Relaxed surfaces of S2As4Sc5 (C2/m)

Miller indices refer to the conventional cell with roughly a = 6.6 Å, b = 11.4 Å, c = 6.6 Å, beta = 109.5°. A slab's termination, or an adsorbate's site, needn't be the most stable one. Unless it was free, the lattice is the bulk crystal's, which may come from another functional.

A (131) slab (12 As, 6 S and 15 Sc atoms), relaxed in RPBE:
33
Lattice="8.5797 0 0 3.5392 10.4284 0 0 0 20.3765" pbc="T T F"
As 1.814 5.205 7.063
As 0.062 0 7.393
As 3.42 1.729 7.385
As 5.259 6.954 7.354
S 6.99 3.624 7.538
Sc 4.344 4.316 7.522
Sc 9.427 2.641 7.626
Sc 7.87 6.061 7.63
Sc 2.668 7.814 7.611
S 8.704 8.513 7.562
Sc 6.232 9.542 7.635
As 5.984 0.88 10.055
As 4.242 4.384 10.127
Sc 0 0 10.188
Sc 3.422 1.747 10.17
S 9.398 2.523 10.203
Sc 6.875 3.475 10.153
As 7.877 6.044 10.25
Sc 5.244 6.953 10.223
S 2.721 7.905 10.173
Sc 8.697 8.681 10.206
As 6.135 9.549 10.321
Sc 5.887 0.887 12.741
Sc 4.249 4.367 12.746
S 3.415 1.915 12.815
Sc 9.451 2.615 12.766
S 5.129 6.805 12.839
Sc 2.692 7.787 12.75
Sc 7.774 6.112 12.855
As 8.517 0 12.984
As 6.86 3.474 13.022
As 8.699 8.699 12.992
As 10.304 5.223 13.314

A (131) slab with H added as an adsorbate (12 As, 1 H, 6 S and 15 Sc atoms), relaxed in RPBE with the first 22 atoms held:
34
Lattice="8.5797 0 0 3.5392 10.4284 0 0 0 20.3765" pbc="T T F"
As 1.814 5.205 5.813
As 0.062 0 6.143
As 3.42 1.729 6.135
As 5.259 6.954 6.104
S 6.99 3.624 6.288
Sc 4.344 4.316 6.272
S 8.704 8.513 6.312
Sc 9.427 2.641 6.376
Sc 7.87 6.061 6.38
Sc 2.668 7.814 6.361
Sc 6.232 9.542 6.385
As 5.984 0.88 8.805
Sc 0 0 8.938
Sc 3.422 1.747 8.92
Sc 6.875 3.475 8.903
As 4.242 4.384 8.877
S 2.721 7.905 8.923
S 9.398 2.523 8.953
As 7.877 6.044 9
Sc 5.244 6.953 8.973
Sc 8.697 8.681 8.956
As 6.135 9.549 9.071
Sc 5.899 0.868 11.489
Sc 9.426 2.522 11.501
Sc 4.326 4.335 11.467
Sc 2.695 7.887 11.492
S 3.426 1.918 11.572
Sc 7.695 6.155 11.575
S 5.118 6.803 11.6
As 8.705 8.684 11.744
As 8.528 0.012 11.756
As 6.887 3.472 11.788
As 10.31 5.222 12.204
H 1.787 5.197 13.739

A (131) slab with H added as an adsorbate (12 As, 1 H, 6 S and 15 Sc atoms), relaxed in RPBE with the first 22 atoms held:
34
Lattice="8.5797 0 0 3.5392 10.4284 0 0 0 20.3765" pbc="T T F"
As 1.814 5.205 5.813
As 0.062 0 6.143
As 3.42 1.729 6.135
As 5.259 6.954 6.104
S 6.99 3.624 6.288
Sc 4.344 4.316 6.272
S 8.704 8.513 6.312
Sc 9.427 2.641 6.376
Sc 7.87 6.061 6.38
Sc 2.668 7.814 6.361
Sc 6.232 9.542 6.385
As 5.984 0.88 8.805
Sc 0 0 8.938
Sc 3.422 1.747 8.92
Sc 6.875 3.475 8.903
As 4.242 4.384 8.877
S 2.721 7.905 8.923
S 9.398 2.523 8.953
As 7.877 6.044 9
Sc 5.244 6.953 8.973
Sc 8.697 8.681 8.956
As 6.135 9.549 9.071
Sc 5.899 0.865 11.458
Sc 0.946 2.715 11.515
Sc 4.296 4.356 11.496
Sc 2.676 7.694 11.511
S 3.454 1.905 11.556
Sc 7.798 6.11 11.604
S 5.152 6.79 11.583
As 8.753 8.659 11.721
As 6.903 3.456 11.765
As 3.665 10.398 11.939
As 10.344 5.207 12.132
H 7.486 0.381 12.845

A (131) slab with OH added as an adsorbate (12 As, 1 H, 1 O, 6 S and 15 Sc atoms), relaxed in RPBE with the first 22 atoms held:
35
Lattice="8.5797 0 0 3.5392 10.4284 0 0 0 20.3765" pbc="T T F"
As 1.814 5.205 5.813
As 0.062 0 6.143
As 3.42 1.729 6.135
As 5.259 6.954 6.104
S 6.99 3.624 6.288
Sc 4.344 4.316 6.272
S 8.704 8.513 6.312
Sc 9.427 2.641 6.376
Sc 7.87 6.061 6.38
Sc 2.668 7.814 6.361
Sc 6.232 9.542 6.385
As 5.984 0.88 8.805
Sc 0 0 8.938
Sc 3.422 1.747 8.92
Sc 6.875 3.475 8.903
As 4.242 4.384 8.877
S 2.721 7.905 8.923
S 9.398 2.523 8.953
As 7.877 6.044 9
Sc 5.244 6.953 8.973
Sc 8.697 8.681 8.956
As 6.135 9.549 9.071
Sc 2.712 7.345 11.429
Sc 5.73 1.062 11.475
S 3.379 1.923 11.546
Sc 4.274 4.33 11.503
Sc 7.834 6.041 11.612
S 5.198 6.765 11.598
As 6.854 3.498 11.772
As 8.893 8.762 11.814
Sc 0.901 2.653 12.04
As 11.116 9.791 12.328
As 10.322 5.146 12.363
O 0.817 1.844 13.711
H 9.033 1.581 14.563

A (131) slab with OH added as an adsorbate (12 As, 1 H, 1 O, 6 S and 15 Sc atoms), relaxed in RPBE with the first 22 atoms held:
35
Lattice="8.5797 0 0 3.5392 10.4284 0 0 0 20.3765" pbc="T T F"
As 1.814 5.205 5.813
As 0.062 0 6.143
As 3.42 1.729 6.135
As 5.259 6.954 6.104
S 6.99 3.624 6.288
Sc 4.344 4.316 6.272
S 8.704 8.513 6.312
Sc 9.427 2.641 6.376
Sc 7.87 6.061 6.38
Sc 2.668 7.814 6.361
Sc 6.232 9.542 6.385
As 5.984 0.88 8.805
Sc 0 0 8.938
Sc 3.422 1.747 8.92
Sc 6.875 3.475 8.903
As 4.242 4.384 8.877
S 2.721 7.905 8.923
S 9.398 2.523 8.953
As 7.877 6.044 9
Sc 5.244 6.953 8.973
Sc 8.697 8.681 8.956
As 6.135 9.549 9.071
Sc 6.029 0.987 11.497
S 3.539 1.733 11.527
Sc 0.972 2.638 11.494
Sc 4.211 4.199 11.476
Sc 7.453 6.244 11.611
Sc 2.769 8.144 11.563
S 4.922 6.714 11.653
As 8.604 0.156 11.776
As 6.963 3.558 11.814
As 8.585 8.791 11.773
O 2.182 4.269 12.068
H 1.743 5.13 12.286
As 9.497 7.098 13.251

A (131) slab with H added as an adsorbate (12 As, 1 H, 6 S and 15 Sc atoms), relaxed in RPBE with the first 22 atoms held:
34
Lattice="8.5797 0 0 3.5392 10.4284 0 0 0 20.3765" pbc="T T F"
As 1.814 5.205 5.813
As 0.062 0 6.143
As 3.42 1.729 6.135
As 5.259 6.954 6.104
S 6.99 3.624 6.288
Sc 4.344 4.316 6.272
S 8.704 8.513 6.312
Sc 9.427 2.641 6.376
Sc 7.87 6.061 6.38
Sc 2.668 7.814 6.361
Sc 6.232 9.542 6.385
As 5.984 0.88 8.805
Sc 0 0 8.938
Sc 3.422 1.747 8.92
Sc 6.875 3.475 8.903
As 4.242 4.384 8.877
S 2.721 7.905 8.923
S 9.398 2.523 8.953
As 7.877 6.044 9
Sc 5.244 6.953 8.973
Sc 8.697 8.681 8.956
As 6.135 9.549 9.071
Sc 2.635 7.277 11.378
Sc 5.644 1.006 11.451
Sc 9.507 2.927 11.455
Sc 4.293 4.315 11.481
S 3.276 1.91 11.63
Sc 7.76 6.034 11.6
S 5.14 6.749 11.632
As 6.883 3.415 11.83
As 8.796 8.74 11.852
As 10.289 5.13 12.452
As 11.043 9.7 12.495
H 10.984 9.657 14.026

A (131) slab with H added as an adsorbate (12 As, 1 H, 6 S and 15 Sc atoms), relaxed in RPBE with the first 22 atoms held:
34
Lattice="8.5797 0 0 3.5392 10.4284 0 0 0 20.3765" pbc="T T F"
As 1.814 5.205 5.813
As 0.062 0 6.143
As 3.42 1.729 6.135
As 5.259 6.954 6.104
S 6.99 3.624 6.288
Sc 4.344 4.316 6.272
S 8.704 8.513 6.312
Sc 9.427 2.641 6.376
Sc 7.87 6.061 6.38
Sc 2.668 7.814 6.361
Sc 6.232 9.542 6.385
As 5.984 0.88 8.805
Sc 0 0 8.938
Sc 3.422 1.747 8.92
Sc 6.875 3.475 8.903
As 4.242 4.384 8.877
S 2.721 7.905 8.923
S 9.398 2.523 8.953
As 7.877 6.044 9
Sc 5.244 6.953 8.973
Sc 8.697 8.681 8.956
As 6.135 9.549 9.071
Sc 5.84 0.921 11.502
Sc 9.447 2.72 11.505
Sc 4.25 4.367 11.495
Sc 2.628 7.645 11.5
S 3.398 1.924 11.576
Sc 7.762 6.127 11.602
S 5.116 6.798 11.595
As 8.721 8.682 11.727
As 6.857 3.484 11.78
As 11.929 10.355 11.788
As 10.29 5.182 12.153
H 1.105 0.333 12.521

A (131) slab with H added as an adsorbate (12 As, 1 H, 6 S and 15 Sc atoms), relaxed in RPBE with the first 22 atoms held:
34
Lattice="8.5797 0 0 3.5392 10.4284 0 0 0 20.3765" pbc="T T F"
As 1.814 5.205 5.813
As 0.062 0 6.143
As 3.42 1.729 6.135
As 5.259 6.954 6.104
S 6.99 3.624 6.288
Sc 4.344 4.316 6.272
S 8.704 8.513 6.312
Sc 9.427 2.641 6.376
Sc 7.87 6.061 6.38
Sc 2.668 7.814 6.361
Sc 6.232 9.542 6.385
As 5.984 0.88 8.805
Sc 0 0 8.938
Sc 3.422 1.747 8.92
Sc 6.875 3.475 8.903
As 4.242 4.384 8.877
S 2.721 7.905 8.923
S 9.398 2.523 8.953
As 7.877 6.044 9
Sc 5.244 6.953 8.973
Sc 8.697 8.681 8.956
As 6.135 9.549 9.071
Sc 5.923 0.999 11.498
Sc 0.881 2.569 11.517
Sc 4.251 4.355 11.494
Sc 2.735 7.703 11.518
S 3.425 1.905 11.57
Sc 7.823 6.033 11.593
S 5.15 6.782 11.604
As 12.002 10.421 11.708
As 6.882 3.505 11.793
As 8.853 8.771 11.866
As 10.321 5.181 12.085
H 7.459 8.225 12.3

A (131) slab (12 As, 6 S and 15 Sc atoms), relaxed in RPBE with the first 22 atoms held:
33
Lattice="8.5797 0 0 3.5392 10.4284 0 0 0 20.3765" pbc="T T F"
As 1.814 5.205 5.813
As 0.062 0 6.143
As 3.42 1.729 6.135
As 5.259 6.954 6.104
S 6.99 3.624 6.288
Sc 4.344 4.316 6.272
S 8.704 8.513 6.312
Sc 9.427 2.641 6.376
Sc 7.87 6.061 6.38
Sc 2.668 7.814 6.361
Sc 6.232 9.542 6.385
As 5.984 0.88 8.805
Sc 0 0 8.938
Sc 3.422 1.747 8.92
Sc 6.875 3.475 8.903
As 4.242 4.384 8.877
S 2.721 7.905 8.923
S 9.398 2.523 8.953
As 7.877 6.044 9
Sc 5.244 6.953 8.973
Sc 8.697 8.681 8.956
As 6.135 9.549 9.071
Sc 2.747 7.385 11.419
Sc 5.763 1.055 11.468
Sc 9.51 2.862 11.483
Sc 4.299 4.325 11.484
S 3.325 1.912 11.612
Sc 7.852 6.112 11.599
S 5.21 6.747 11.622
As 6.918 3.492 11.817
As 8.979 8.797 11.833
As 11.273 9.872 12.202
As 1.748 5.132 12.34
